Relaxed structures from a DFT study of an adatom of Au on free-standing monolayer PdSe2 (pentagonal)

They can include metastable forms and reference structures, such as a clean host or a free molecule. Learned potentials proposed many of the starting structures, and made any amorphous part.

A slab (AuPd24Se48, charge +2, net moment 1 μB), relaxed in r2SCAN+rVV10:
73
Lattice="16.9274 11.692 0 -16.9274 11.692 0 0 0 18" pbc="T T F"
Se -14.2 10.123 7.535
Se 4.406 18.834 7.79
Se -1.283 1.405 7.924
Se -12.466 13.143 7.894
Se -2.853 4.335 8.023
Se 2.84 4.353 7.958
Se -6.842 7.271 8.035
Se 8.467 16.011 7.986
Se -1.234 7.27 8.114
Se 4.443 7.259 8.121
Se 14.08 10.126 8.149
Se -8.445 10.234 8.122
Se 2.789 10.16 8.13
Se 4.395 13.069 8.08
Se 10.071 13.057 8.065
Se 2.741 15.982 8.079
Se 8.461 10.143 8.18
Se -2.846 10.192 8.225
Se -1.214 18.915 8.248
Se 10.073 7.212 8.277
Se -1.241 13.11 8.308
Se -8.473 15.998 8.321
Se -2.84 16.004 8.345
Pd -11.937 9.415 8.421
Se -6.89 13.102 8.354
Pd -14.722 12.377 8.484
Pd -0.619 3.617 8.702
Pd -9.087 6.553 8.692
Pd 5.01 3.629 8.828
Pd -3.449 6.548 8.841
Pd 2.208 6.543 8.816
Pd 7.846 12.396 8.842
Pd 13.484 12.392 8.82
Pd 5.002 15.315 8.757
Pd 10.665 15.312 8.782
Pd 2.251 18.246 8.823
Pd -6.272 9.469 8.929
Pd -0.619 9.472 8.936
Pd 5.015 9.483 8.9
Pd 2.199 12.389 8.916
Pd -0.603 21.195 8.868
Pd 7.834 6.544 9.012
Pd 10.676 9.47 8.962
Pd -9.117 12.398 9.034
Pd -3.458 12.398 9.052
Pd -6.268 15.319 9.124
Pd -0.6 15.332 9.054
Pd -3.428 18.245 9.061
Se 0.018 0.073 9.404
Se 1.622 2.883 9.387
Se -9.797 8.76 9.412
Se -11.458 11.611 9.433
Se 5.612 17.571 9.413
Se 1.705 20.576 9.404
Se -4.043 2.937 9.544
Se -0.006 5.811 9.537
Se 7.23 14.651 9.503
Se -5.682 5.849 9.561
Se 5.625 11.729 9.614
Se 11.274 11.729 9.643
Se 5.581 5.851 9.671
Se -4.058 8.745 9.677
Se 1.608 8.752 9.652
Se 7.219 8.792 9.695
Se 0.008 11.678 9.743
Se 1.645 14.628 9.712
Se 0.072 17.579 9.748
Se -4.03 20.499 9.747
Se -5.67 11.662 9.813
Se -9.766 14.621 9.78
Se -5.647 17.564 9.839
Se -4.043 14.614 9.864
Au -13.573 10.502 10.465

A slab (AuPd24Se48, charge +1), relaxed in r2SCAN+rVV10:
73
Lattice="16.9274 11.692 0 -16.9274 11.692 0 0 0 18" pbc="T T F"
Se -14.202 10.119 7.541
Se 4.412 18.824 7.812
Se -1.287 1.414 7.948
Se -12.47 13.144 7.896
Se 2.839 4.355 7.976
Se 8.468 16.005 8.028
Se -2.848 4.344 8.067
Se -6.839 7.264 8.081
Se -1.236 7.27 8.137
Se 4.433 7.257 8.117
Se -8.439 10.23 8.139
Se 2.794 10.164 8.15
Se 4.399 13.062 8.095
Se 10.067 13.068 8.094
Se 2.747 15.982 8.102
Se 8.464 10.143 8.172
Se 14.083 10.132 8.167
Se -2.841 10.194 8.245
Se 10.068 7.225 8.266
Se -1.237 13.109 8.319
Se -8.467 15.996 8.297
Se -2.835 16.004 8.342
Se -1.21 18.92 8.261
Pd -11.935 9.411 8.425
Se -6.887 13.099 8.364
Pd -14.724 12.378 8.491
Pd -0.617 3.621 8.739
Pd -9.085 6.55 8.733
Pd 5.014 3.629 8.826
Pd 2.206 6.544 8.832
Pd 13.484 12.395 8.845
Pd 5.003 15.311 8.785
Pd 10.666 15.314 8.827
Pd 2.254 18.246 8.839
Pd -3.446 6.553 8.887
Pd 5.019 9.48 8.902
Pd 2.202 12.39 8.935
Pd 7.846 12.393 8.859
Pd -0.601 21.2 8.888
Pd 7.834 6.544 8.992
Pd -6.269 9.468 8.953
Pd -0.618 9.473 8.962
Pd 10.675 9.474 8.969
Pd -9.115 12.399 9.04
Pd -3.452 12.402 9.073
Pd -6.267 15.32 9.112
Pd -0.6 15.333 9.066
Pd -3.425 18.245 9.061
Se 0.02 0.079 9.425
Se 1.625 2.88 9.403
Se -9.802 8.762 9.43
Se -11.456 11.61 9.43
Se 5.614 17.566 9.448
Se 1.705 20.576 9.415
Se 7.223 14.641 9.545
Se -4.043 2.938 9.585
Se -5.674 5.847 9.608
Se -0.003 5.818 9.581
Se 5.63 11.718 9.638
Se 5.586 5.852 9.664
Se -4.056 8.756 9.715
Se 1.608 8.751 9.665
Se 7.222 8.788 9.7
Se 11.274 11.728 9.659
Se 1.64 14.625 9.727
Se -5.661 11.662 9.824
Se 0.015 11.684 9.769
Se -9.759 14.629 9.773
Se -5.647 17.565 9.818
Se 0.076 17.581 9.763
Se -4.035 20.498 9.756
Se -4.046 14.624 9.871
Au -13.573 10.513 10.459

A slab (AuPd24Se48, charge +1), relaxed in r2SCAN+rVV10:
73
Lattice="16.9274 11.692 0 -16.9274 11.692 0 0 0 18" pbc="T T F"
Se -1.657 1.711 7.108
Se -3.001 4.486 7.654
Se -1.274 7.35 7.886
Se 2.824 4.28 8.091
Se -6.938 7.295 8.107
Se -2.863 10.253 8.122
Se 10.049 13.084 8.079
Se 4.407 7.224 8.164
Se 8.478 10.138 8.213
Se 2.819 10.16 8.169
Se 8.382 16.028 8.164
Pd -0.787 3.718 8.289
Se 10.086 7.262 8.312
Se -8.528 10.193 8.303
Se -6.898 13.117 8.302
Se -1.216 13.13 8.295
Se 4.416 13.09 8.276
Se -8.473 16.01 8.272
Se -12.592 12.991 8.394
Se 2.8 15.985 8.431
Se -2.783 16.058 8.431
Se 4.407 18.909 8.516
Se 14.345 10.142 8.568
Pd -3.476 6.628 8.667
Se -14.162 10.053 8.725
Pd 13.535 12.451 8.671
Pd 10.644 15.345 8.748
Se -1.088 18.955 8.672
Pd 2.145 6.511 8.793
Pd -0.642 9.493 8.821
Pd -6.279 9.497 8.931
Pd 7.871 12.373 8.94
Au -0.62 0.695 8.997
Pd 4.978 3.581 8.994
Pd -9.084 6.548 9.018
Pd 7.845 6.548 9.002
Pd 5.022 9.45 8.951
Pd 10.711 9.516 9.006
Pd -3.446 12.432 9.012
Pd 2.206 12.356 9.025
Pd -9.112 12.416 9.083
Pd -6.261 15.339 9.068
Pd 5.04 15.29 9.105
Pd -0.598 15.293 9.21
Pd -3.383 18.276 9.212
Se -4.003 3.041 9.285
Se -0.149 5.829 9.332
Pd -11.885 9.444 9.276
Pd -14.777 12.337 9.328
Se 1.344 2.954 9.414
Pd 2.235 18.161 9.356
Se -5.644 5.876 9.513
Se 1.544 8.724 9.59
Se -4.039 8.8 9.603
Se 11.354 11.796 9.615
Se 5.603 5.834 9.69
Se 7.237 8.776 9.738
Se -0.023 11.654 9.742
Se 5.661 11.668 9.727
Se 7.29 14.594 9.728
Pd -0.454 21.071 9.708
Se -5.657 11.698 9.76
Se -9.72 14.654 9.799
Se -5.645 17.57 9.843
Se -9.624 8.762 9.866
Se -11.292 11.707 9.938
Se 1.622 14.535 9.914
Se -4.06 14.631 9.859
Se 5.698 17.493 9.927
Se -4.058 20.512 9.9
Se 0.031 17.442 10.132
Se 1.757 20.306 10.358
Se 0.416 23.077 10.892

A slab (AuPd24Se48, charge +1, net moment 2 μB), relaxed in r2SCAN+rVV10:
73
Lattice="16.9274 11.692 0 -16.9274 11.692 0 0 0 18" pbc="T T F"
Se -1.685 1.698 7.115
Se -2.959 4.443 7.802
Se -1.265 7.308 7.984
Se -6.918 7.285 8.134
Se 10.041 13.092 8.129
Se 2.807 4.268 8.153
Se 4.405 7.224 8.198
Se 8.462 10.145 8.22
Se -2.856 10.222 8.151
Se 2.813 10.154 8.191
Se 8.393 16.022 8.174
Se 10.075 7.259 8.28
Se -8.516 10.185 8.265
Se -6.887 13.111 8.261
Se -1.216 13.123 8.261
Se 4.417 13.083 8.255
Se -8.477 16.014 8.255
Se 14.275 10.149 8.413
Se -12.58 13.021 8.372
Se 2.808 15.993 8.352
Se -2.797 16.061 8.354
Se 4.416 18.914 8.423
Pd -0.754 3.624 8.469
Se -14.152 10.078 8.603
Se -1.131 18.999 8.582
Pd 13.497 12.446 8.708
Pd -3.467 6.606 8.769
Pd 10.647 15.347 8.805
Pd 2.157 6.507 8.855
Pd -6.276 9.496 8.941
Pd -0.638 9.478 8.869
Au -0.621 0.703 9.001
Pd 4.99 3.593 9.009
Pd -9.084 6.549 9.002
Pd 7.843 6.549 9
Pd 5.019 9.453 8.972
Pd 10.697 9.504 8.991
Pd -9.098 12.411 9.046
Pd -3.443 12.426 8.987
Pd 2.202 12.364 9.008
Pd 7.857 12.379 8.957
Pd -6.26 15.336 9.027
Pd -0.603 15.312 9.124
Pd 5.035 15.294 9.06
Pd -3.397 18.283 9.14
Pd -11.887 9.442 9.197
Pd 2.226 18.184 9.231
Pd -14.739 12.342 9.29
Se -4.016 3.019 9.398
Se -0.11 5.791 9.412
Pd -0.487 21.164 9.529
Se 1.411 2.948 9.583
Se -5.656 5.876 9.58
Se 1.555 8.729 9.64
Se -4.047 8.797 9.646
Se 11.339 11.768 9.63
Se 5.61 5.839 9.72
Se 7.235 8.775 9.745
Se -5.657 11.708 9.744
Se -0.026 11.667 9.731
Se 5.645 11.678 9.739
Se 7.275 14.604 9.738
Se -9.634 8.767 9.83
Se -9.703 14.645 9.782
Se -4.052 14.635 9.804
Se 1.614 14.568 9.845
Se -5.645 17.565 9.8
Se -4.047 20.521 9.844
Se -11.282 11.698 9.875
Se 5.677 17.504 9.869
Se 0.022 17.481 10.011
Se 1.717 20.346 10.198
Se -16.483 11.398 10.885

A slab (AuPd24Se48, net moment 1 μB), relaxed in r2SCAN+rVV10:
73
Lattice="16.9274 11.692 0 -16.9274 11.692 0 0 0 18" pbc="T T F"
Se -1.651 1.68 7.085
Se -2.98 4.472 7.674
Se -1.264 7.33 7.897
Se 2.809 4.265 8.107
Se -6.932 7.292 8.094
Se -2.861 10.242 8.106
Se 10.053 13.08 8.1
Se 8.387 16.022 8.143
Se 4.405 7.223 8.156
Se 8.482 10.146 8.208
Se 2.817 10.158 8.155
Se 4.416 13.089 8.249
Pd -0.773 3.693 8.305
Se 10.086 7.262 8.299
Se -8.525 10.188 8.258
Se -6.893 13.119 8.261
Se -1.216 13.131 8.261
Se -8.474 16.013 8.257
Se -12.597 13.004 8.354
Se 2.803 15.994 8.385
Se -2.782 16.07 8.4
Se 14.344 10.154 8.516
Se 4.399 18.917 8.475
Se -1.109 18.982 8.645
Pd -3.471 6.62 8.671
Se -14.167 10.063 8.702
Pd 13.508 12.448 8.668
Pd 2.151 6.507 8.793
Pd -0.644 9.488 8.815
Pd 10.646 15.346 8.752
Pd -6.279 9.496 8.907
Pd 5.021 9.451 8.935
Pd 7.865 12.377 8.935
Au -0.622 0.701 9.003
Pd 4.978 3.584 8.987
Pd -9.083 6.548 8.987
Pd 7.844 6.548 8.99
Pd 10.711 9.512 8.997
Pd -9.104 12.411 9.043
Pd -3.444 12.43 8.976
Pd 2.205 12.358 8.997
Pd -6.261 15.337 9.042
Pd 5.038 15.292 9.066
Pd -11.886 9.442 9.233
Pd -0.595 15.3 9.162
Pd -3.39 18.281 9.191
Se -4.003 3.033 9.293
Se -0.129 5.807 9.343
Pd -14.747 12.339 9.329
Pd 2.231 18.168 9.314
Se 1.344 2.941 9.475
Se -5.641 5.874 9.507
Se 1.542 8.72 9.578
Se -4.043 8.797 9.591
Se 11.354 11.783 9.636
Se 5.603 5.835 9.681
Se 7.233 8.776 9.722
Se -5.656 11.7 9.724
Se -0.023 11.658 9.713
Se 5.653 11.67 9.713
Se 7.284 14.601 9.716
Pd -0.466 21.094 9.688
Se -9.625 8.765 9.831
Se -9.719 14.642 9.773
Se -4.056 14.629 9.82
Se -5.645 17.564 9.824
Se -11.29 11.708 9.885
Se 1.622 14.546 9.868
Se 5.694 17.496 9.881
Se -4.049 20.523 9.88
Se 0.024 17.454 10.087
Se 1.74 20.312 10.32
Se -16.516 11.413 10.915

A slab (AuPd24Se48, net moment 1 μB), relaxed in r2SCAN+rVV10:
73
Lattice="16.9274 11.692 0 -16.9274 11.692 0 0 0 18" pbc="T T F"
Se -1.267 1.437 7.522
Se -2.87 4.392 7.574
Se -1.226 7.291 7.707
Se -6.912 7.274 7.758
Se -2.839 10.219 7.789
Se 2.814 10.161 7.849
Se 10.05 13.082 7.813
Se 8.409 16.013 7.816
Se 2.776 4.275 7.924
Se 4.403 7.223 7.882
Se 8.466 10.146 7.88
Se -8.516 10.185 7.867
Se -6.89 13.116 7.888
Se -1.218 13.132 7.915
Se 4.414 13.09 7.9
Se -8.482 16.014 7.92
Se 10.079 7.249 7.956
Se -12.618 13.041 8.017
Se 2.797 16.004 7.999
Se -2.794 16.074 8.048
Se 4.389 18.929 8.059
Se 14.306 10.152 8.214
Se -14.185 10.106 8.303
Se -1.144 19.001 8.291
Pd -0.676 3.67 8.367
Pd -3.452 6.586 8.43
Pd -0.633 9.49 8.547
Pd 13.485 12.427 8.506
Pd 10.648 15.342 8.501
Pd -9.083 6.548 8.617
Pd 2.17 6.536 8.599
Pd -6.277 9.488 8.55
Pd 5.021 9.458 8.628
Pd -3.443 12.419 8.625
Pd 7.851 12.382 8.61
Pd 4.982 3.598 8.7
Pd 7.843 6.548 8.67
Pd 10.688 9.492 8.675
Pd -9.102 12.405 8.663
Pd 2.204 12.374 8.657
Pd -6.266 15.33 8.689
Pd 5.032 15.304 8.693
Pd -11.903 9.454 8.824
Pd -0.602 15.312 8.798
Pd 2.224 18.185 8.909
Pd -3.41 18.275 8.862
Pd -14.75 12.349 9.026
Se -4.022 3.002 9.145
Se -5.652 5.881 9.226
Se -0.086 5.866 9.247
Se -4.051 8.789 9.268
Se 1.565 8.768 9.333
Pd -0.508 21.143 9.292
Se 1.449 2.961 9.437
Se 5.617 5.841 9.402
Se -9.643 8.771 9.429
Se 7.235 8.779 9.407
Se -5.661 11.696 9.359
Se -0.023 11.683 9.389
Se 5.641 11.684 9.388
Se 11.296 11.75 9.36
Se -9.709 14.625 9.432
Se 7.267 14.611 9.378
Se -11.291 11.708 9.499
Se -4.061 14.619 9.461
Se 1.62 14.572 9.502
Se 5.677 17.516 9.483
Se -5.661 17.551 9.488
Se -4.071 20.509 9.577
Se 0.024 17.473 9.706
Se 1.716 20.334 9.895
Au -1.261 1.414 10.069
Se -16.53 11.431 10.478

A slab (AuPd24Se48, net moment 1 μB), relaxed in r2SCAN+rVV10:
73
Lattice="16.9274 11.692 0 -16.9274 11.692 0 0 0 18" pbc="T T F"
Se -14.156 10.134 7.489
Se -12.478 13.106 7.73
Se 4.426 18.907 7.676
Se -1.258 1.398 7.801
Se 2.812 4.329 7.783
Se 4.423 7.244 7.847
Se 4.415 13.068 7.835
Se 2.793 15.983 7.798
Se 8.454 16.011 7.847
Se -2.842 4.327 7.856
Se -1.231 7.245 7.874
Se 10.066 7.241 7.912
Se -6.873 7.25 7.868
Se -8.481 10.173 7.855
Se -2.836 10.17 7.897
Se 2.803 10.156 7.861
Se 8.457 10.16 7.891
Se 14.088 10.159 7.891
Se -6.857 13.096 7.9
Se -1.226 13.094 7.909
Se 10.06 13.083 7.876
Se -8.468 16.01 7.898
Se -2.83 16.014 7.919
Se -1.222 18.937 7.888
Pd -11.942 9.457 8.435
Pd -14.704 12.371 8.424
Pd 2.228 18.239 8.53
Pd -0.615 3.616 8.566
Pd 5.017 3.627 8.564
Pd 2.204 6.541 8.593
Pd 7.843 6.546 8.648
Pd -9.103 6.551 8.581
Pd -3.445 6.55 8.633
Pd -6.274 9.472 8.643
Pd -0.619 9.468 8.645
Pd 5.021 9.469 8.622
Pd -9.093 12.393 8.627
Pd 2.203 12.386 8.62
Pd 7.841 12.395 8.627
Pd 13.48 12.397 8.626
Pd 5.014 15.308 8.557
Pd 10.663 15.318 8.623
Pd -0.601 21.18 8.605
Pd 10.669 9.473 8.665
Pd -3.44 12.395 8.668
Pd -6.256 15.32 8.674
Pd -0.607 15.324 8.655
Pd -3.433 18.246 8.675
Se 1.672 20.519 9.217
Se 0.03 0.031 9.287
Se 1.619 2.891 9.268
Se -9.761 8.776 9.312
Se -11.365 11.683 9.303
Se 5.59 17.558 9.273
Se -4.046 2.936 9.379
Se -0.002 5.831 9.359
Se 5.616 5.845 9.368
Se -5.664 5.855 9.384
Se -4.056 8.775 9.404
Se 1.601 8.762 9.382
Se 7.23 8.775 9.4
Se -5.66 11.697 9.415
Se -0.002 11.695 9.408
Se 5.622 11.702 9.378
Se 11.269 11.709 9.41
Se -9.717 14.619 9.385
Se -4.042 14.623 9.435
Se 1.619 14.624 9.372
Se 7.221 14.631 9.356
Se -5.65 17.55 9.435
Se 0.034 17.563 9.38
Se -4.04 20.476 9.428
Au -13.698 10.623 10.511

A slab (AuPd24Se48, charge +1), relaxed in HSE06:
73
Lattice="17.0428 11.6918 0 -17.0428 11.6918 0 0 0 17" pbc="T T F"
Se -14.29 10.117 7.031
Se 4.431 18.812 7.272
Se -1.307 1.409 7.407
Se 2.873 4.353 7.439
Se -12.578 13.139 7.36
Se -2.861 4.338 7.506
Se -6.898 7.259 7.518
Se 8.53 15.994 7.476
Se -1.256 7.271 7.579
Se 4.455 7.253 7.593
Se -8.494 10.23 7.599
Se 2.827 10.163 7.62
Se 4.42 13.056 7.572
Se 10.125 13.057 7.556
Se 2.776 15.981 7.579
Se 8.533 10.133 7.653
Se 14.197 10.121 7.658
Se -2.854 10.197 7.702
Se 10.127 7.218 7.764
Se -6.957 13.093 7.849
Se -1.261 13.11 7.797
Se -8.514 15.992 7.786
Se -2.85 16.002 7.836
Se -1.229 18.921 7.764
Pd -12.017 9.405 7.852
Pd -14.834 12.387 7.929
Pd -0.626 3.623 8.163
Pd -9.144 6.544 8.154
Pd 5.039 15.308 8.231
Pd 5.048 3.628 8.279
Pd 2.218 6.545 8.269
Pd -3.471 6.552 8.303
Pd 7.9 12.388 8.307
Pd 13.575 12.394 8.288
Pd 10.737 15.31 8.251
Pd 2.269 18.245 8.293
Pd -6.316 9.464 8.381
Pd -0.626 9.474 8.395
Pd 5.054 9.479 8.358
Pd 10.749 9.472 8.435
Pd 2.216 12.389 8.386
Pd -0.6 21.202 8.363
Pd 7.885 6.541 8.459
Pd -9.188 12.392 8.498
Pd -3.48 12.4 8.526
Pd -0.607 15.332 8.529
Pd -3.45 18.244 8.539
Pd -6.312 15.316 8.583
Se 0.025 0.092 8.85
Se 1.619 2.888 8.814
Se -9.877 8.757 8.832
Se -11.542 11.599 8.844
Se 5.67 17.565 8.861
Se 1.727 20.589 8.861
Se -4.081 2.944 8.988
Se -5.703 5.849 9.001
Se -0.002 5.826 8.98
Se 7.267 14.642 8.962
Se 5.631 5.85 9.1
Se -4.098 8.755 9.116
Se 1.602 8.753 9.08
Se 7.262 8.79 9.139
Se 5.679 11.719 9.07
Se 11.362 11.734 9.086
Se -5.696 11.655 9.249
Se 0.02 11.684 9.193
Se -9.835 14.629 9.211
Se 1.638 14.626 9.159
Se 0.09 17.58 9.208
Se -4.072 20.501 9.207
Se -4.087 14.621 9.316
Se -5.678 17.562 9.272
Au -13.628 10.481 9.969

A slab (AuPd24Se48, charge +1), relaxed in HSE06:
73
Lattice="17.0428 11.6918 0 -17.0428 11.6918 0 0 0 17" pbc="T T F"
Se -1.67 1.759 6.656
Se -2.983 4.483 7.198
Se -1.281 7.337 7.454
Se -6.99 7.297 7.606
Se -2.866 10.237 7.641
Se 10.106 13.08 7.57
Se 8.451 16.024 7.641
Se 2.831 4.269 7.672
Se 4.415 7.209 7.706
Se 2.846 10.144 7.681
Se 8.544 10.131 7.715
Se 4.439 13.077 7.747
Se 10.138 7.262 7.81
Se -8.572 10.19 7.8
Se -6.955 13.115 7.798
Se -1.237 13.113 7.765
Se -8.53 16.006 7.783
Pd -0.78 3.728 7.863
Se -12.684 12.988 7.922
Se -2.803 16.049 7.884
Se 2.834 15.984 7.877
Se 14.426 10.143 8.016
Se 4.436 18.912 7.992
Pd 13.617 12.456 8.129
Se -1.11 18.944 8.092
Pd -3.499 6.628 8.183
Se -14.235 10.064 8.233
Pd 10.713 15.345 8.218
Pd 2.154 6.511 8.346
Pd -0.643 9.496 8.338
Pd 5.057 9.447 8.442
Pd -6.321 9.5 8.416
Pd 7.921 12.373 8.405
Au -0.624 0.698 8.503
Pd 5.013 3.578 8.512
Pd -9.145 6.547 8.479
Pd 7.897 6.548 8.496
Pd 10.783 9.517 8.482
Pd -3.469 12.429 8.479
Pd 2.222 12.357 8.483
Pd -6.305 15.34 8.538
Pd 5.073 15.287 8.543
Pd -9.168 12.414 8.571
Pd -0.605 15.291 8.629
Pd -3.403 18.275 8.641
Se -4.057 3.032 8.748
Pd -11.96 9.441 8.755
Pd 2.252 18.158 8.786
Se -0.14 5.845 8.893
Pd -14.865 12.33 8.863
Se 1.368 2.952 8.982
Se -5.685 5.877 8.973
Se 1.554 8.741 9.091
Se -4.082 8.805 9.084
Se 11.434 11.8 9.069
Pd -0.467 21.056 9.129
Se 5.656 5.833 9.183
Se 7.28 8.782 9.206
Se -5.685 11.707 9.217
Se -0.011 11.675 9.197
Se 5.706 11.675 9.173
Se 7.323 14.6 9.164
Se -9.697 8.761 9.32
Se -4.091 14.639 9.29
Se 1.62 14.55 9.319
Se -9.79 14.653 9.273
Se -5.662 17.574 9.282
Se -4.08 20.516 9.325
Se -11.351 11.703 9.411
Se 5.743 17.49 9.353
Se 0.036 17.446 9.52
Se 1.739 20.3 9.782
Se 0.431 23.019 10.344

A slab (AuPd24Se48, charge +1, net moment 2 μB), relaxed in HSE06:
73
Lattice="17.0428 11.6918 0 -17.0428 11.6918 0 0 0 17" pbc="T T F"
Se -1.8 1.744 6.658
Se -2.967 4.413 7.378
Se -1.289 7.294 7.482
Se 2.882 4.27 7.676
Se 4.451 7.219 7.72
Se -6.977 7.283 7.72
Se 2.863 10.15 7.671
Se -2.869 10.21 7.663
Se -1.248 13.102 7.729
Se 10.112 13.085 7.723
Se 10.134 7.257 7.849
Se 8.541 10.146 7.786
Se 4.452 13.083 7.765
Se -2.825 16.044 7.848
Se 2.848 15.991 7.843
Se 8.468 16.018 7.754
Se -8.568 10.188 7.887
Se -6.962 13.103 7.862
Se -8.534 16.004 7.859
Pd -0.715 3.622 7.998
Se 14.367 10.141 7.96
Se 4.45 18.93 8.004
Se -1.153 18.968 8.034
Se -12.672 13.01 8.056
Pd 13.562 12.445 8.227
Pd 2.191 6.512 8.326
Pd -3.483 6.6 8.292
Pd -0.637 9.472 8.334
Se -14.237 10.095 8.26
Pd 10.72 15.349 8.381
Au -0.602 0.83 8.511
Pd -6.315 9.494 8.501
Pd 5.062 9.456 8.47
Pd 10.774 9.501 8.546
Pd -3.467 12.417 8.484
Pd 2.222 12.361 8.459
Pd 7.911 12.379 8.5
Pd 5.039 3.6 8.596
Pd -9.146 6.545 8.567
Pd 7.9 6.554 8.557
Pd -6.302 15.331 8.58
Pd -0.614 15.293 8.564
Pd 5.069 15.294 8.569
Pd -3.419 18.269 8.628
Pd -9.165 12.413 8.667
Pd 2.245 18.17 8.728
Pd -11.968 9.449 8.81
Se -4.063 3.005 8.941
Se -0.085 5.813 8.883
Pd -14.881 12.367 8.882
Pd -0.504 21.098 9.037
Se 1.458 3.017 9.098
Se -5.671 5.885 9.113
Se 1.57 8.739 9.072
Se -4.067 8.797 9.138
Se 5.658 5.86 9.242
Se -0.012 11.668 9.158
Se 5.683 11.682 9.225
Se 11.423 11.765 9.2
Se 7.275 8.789 9.263
Se -5.669 11.708 9.274
Se -4.073 14.632 9.288
Se 1.607 14.563 9.269
Se 7.302 14.604 9.26
Se -5.658 17.565 9.309
Se -4.07 20.506 9.346
Se -9.711 8.76 9.398
Se -9.772 14.66 9.375
Se 0.021 17.46 9.435
Se 5.72 17.496 9.39
Se -11.344 11.693 9.508
Se 1.681 20.297 9.722
Se 0.349 23.038 10.342

A slab (AuPd24Se48, net moment 1 μB), relaxed in HSE06:
73
Lattice="17.0428 11.6918 0 -17.0428 11.6918 0 0 0 17" pbc="T T F"
Se -1.674 1.705 6.616
Se -2.968 4.469 7.203
Se -1.272 7.323 7.464
Se -6.992 7.294 7.637
Se 10.1 13.072 7.609
Se 2.83 4.251 7.676
Se 4.424 7.214 7.708
Se 8.541 10.139 7.731
Se -2.865 10.231 7.667
Se 2.843 10.151 7.706
Se 8.444 16.022 7.672
Pd -0.769 3.692 7.847
Se 10.141 7.255 7.825
Se -8.57 10.183 7.821
Se -6.946 13.113 7.816
Se -1.234 13.119 7.807
Se 4.434 13.083 7.794
Se -8.523 16.004 7.805
Se -12.674 12.998 7.909
Se 2.835 15.992 7.928
Se -2.798 16.057 7.93
Se 14.429 10.152 7.982
Se 4.427 18.916 8.042
Pd 13.577 12.448 8.121
Se -1.133 18.972 8.138
Pd -3.491 6.616 8.189
Pd 10.711 15.344 8.233
Pd 2.169 6.503 8.334
Se -14.232 10.066 8.263
Pd -6.318 9.494 8.439
Pd -0.643 9.486 8.355
Pd 7.912 12.374 8.438
Au -0.625 0.704 8.5
Pd 5.018 3.582 8.521
Pd -9.145 6.546 8.514
Pd 7.898 6.546 8.508
Pd 5.055 9.447 8.457
Pd 10.778 9.51 8.491
Pd -3.466 12.425 8.507
Pd 2.219 12.358 8.523
Pd -9.158 12.409 8.584
Pd -6.302 15.337 8.565
Pd 5.073 15.289 8.59
Se -4.056 3.025 8.745
Pd -0.603 15.298 8.671
Pd -3.414 18.281 8.68
Pd -11.957 9.44 8.785
Pd 2.245 18.169 8.832
Se -0.113 5.809 8.872
Pd -14.823 12.335 8.883
Se 1.367 2.939 9.021
Se -5.672 5.866 8.981
Se 1.551 8.723 9.093
Se -4.081 8.79 9.1
Se 11.431 11.785 9.1
Se 5.655 5.836 9.19
Se 7.278 8.779 9.213
Se -5.681 11.701 9.235
Se -0.012 11.663 9.224
Se 5.701 11.67 9.21
Se 7.325 14.6 9.207
Pd -0.477 21.093 9.156
Se -9.789 14.645 9.286
Se -4.09 14.634 9.32
Se -5.67 17.572 9.309
Se -4.075 20.535 9.331
Se -9.692 8.763 9.354
Se -11.349 11.713 9.406
Se 1.617 14.553 9.363
Se 5.745 17.49 9.392
Se 0.024 17.464 9.555
Se 1.719 20.319 9.808
Se 0.423 23.085 10.384

A slab (AuPd24Se48, charge -1), relaxed in r2SCAN+rVV10:
73
Lattice="16.9274 11.692 0 -16.9274 11.692 0 0 0 18" pbc="T T F"
Se -1.68 1.622 7.06
Se -2.969 4.459 7.635
Se -1.253 7.324 7.873
Se 2.812 4.25 8.131
Se -6.941 7.29 8.086
Se -2.856 10.243 8.092
Se 10.031 13.069 8.115
Se 4.413 7.224 8.172
Se 2.815 10.163 8.186
Se 8.467 10.154 8.216
Se -6.883 13.122 8.238
Se 8.362 16.021 8.15
Pd -0.777 3.665 8.276
Se 10.083 7.261 8.288
Se -8.527 10.182 8.255
Se -12.577 13.012 8.337
Se -1.205 13.14 8.28
Se 4.41 13.093 8.305
Se -8.471 16.014 8.257
Se 2.802 16.001 8.445
Se -2.767 16.082 8.421
Se 14.37 10.186 8.509
Se 4.39 18.924 8.538
Pd -3.464 6.61 8.632
Pd 13.439 12.456 8.637
Pd 10.63 15.346 8.728
Se -1.12 19.009 8.697
Pd 2.16 6.501 8.788
Pd -0.646 9.482 8.808
Se -14.149 10.063 8.753
Pd -6.275 9.494 8.888
Au -0.619 0.701 9.001
Pd 4.989 3.586 9.002
Pd -9.083 6.548 9.004
Pd 7.845 6.547 8.993
Pd 5.017 9.45 8.962
Pd 10.7 9.509 8.987
Pd -9.086 12.409 9.036
Pd -3.437 12.43 8.967
Pd 2.199 12.358 9.039
Pd 7.847 12.379 8.962
Pd -6.255 15.338 9.032
Pd 5.037 15.294 9.12
Se -4.018 3.032 9.249
Pd -0.592 15.306 9.198
Pd -3.397 18.287 9.206
Se -0.116 5.778 9.302
Pd -11.869 9.442 9.276
Pd -14.679 12.332 9.358
Pd 2.225 18.178 9.376
Se 1.32 2.911 9.482
Se -5.629 5.863 9.471
Se 1.53 8.704 9.58
Se -4.041 8.787 9.565
Se 5.607 5.835 9.699
Se 7.234 8.772 9.731
Se -0.032 11.646 9.728
Se -5.65 11.696 9.699
Se 11.336 11.774 9.656
Se 7.289 14.604 9.75
Pd -0.462 21.124 9.722
Se 5.646 11.664 9.761
Se -9.705 14.636 9.775
Se -4.055 14.627 9.815
Se -5.652 17.565 9.818
Se -9.601 8.768 9.856
Se -11.271 11.722 9.882
Se 1.617 14.545 9.917
Se 5.703 17.497 9.924
Se -4.05 20.539 9.859
Se 0.013 17.465 10.132
Se 1.729 20.331 10.371
Se -16.484 11.474 10.94
